Relaxed crystal structures

Ba2PtSi3 (Fmmm), relaxed in r2SCAN:
{"group": "Fmmm", "cell": {"a": 8.389, "b": 10.077, "c": 14.511}, "sites": [["Ba", "8f", 0.25, 0.25, 0.25], ["Ba", "8h", 0, 0.2475, 0], ["Pt", "8i", 0, 0, 0.167], ["Si", "8i", 0, 0, 0.3329], ["Si", "16n", 0.2494, 0, 0.0837]]}

Hf2Ta3Si4 (P21/c), relaxed in r2SCAN:
{"group": "P2_1/c", "cell": {"a": 6.822, "b": 6.818, "c": 6.663, "beta": 109.4}, "sites": [["Hf", "4e", 0.3127, 0.1701, 0.4401], ["Ta", "2a", 0, 0, 0], ["Ta", "4e", 0.2492, 0.6776, 0.2539], ["Si", "4e", 0.0115, 0.1263, 0.6298], ["Si", "4e", 0.4239, 0.5333, 0.6444]]}

Hf2Ta3Si4 (P41212), relaxed in r2SCAN:
{"group": "P4_12_12", "cell": {"a": 6.82, "c": 12.567}, "sites": [["Hf", "8b", 0.0011, 0.3386, 0.2199], ["Ta", "8b", 0.0036, 0.8472, 0.1238], ["Ta", "4a", 0.1697, 0.1697, 0], ["Si", "8b", 0.3001, 0.0435, 0.1862], ["Si", "8b", 0.3647, 0.2917, 0.323]]}

ScWSi (Pnma), relaxed in r2SCAN:
{"group": "Pnma", "cell": {"a": 7.009, "b": 3.535, "c": 8.159}, "sites": [["Sc", "4c", 0.0418, 0.25, 0.1641], ["W", "4c", 0.1263, 0.25, 0.5567], ["Si", "4c", 0.2583, 0.25, 0.8586]]}

NbSi2 (P6222), relaxed in PBEsol:
{"group": "P6_222", "cell": {"a": 4.77, "c": 6.57}, "sites": [["Nb", "3c", 0.5, 0, 0], ["Si", "6i", 0.1595, 0.319, 0]]}
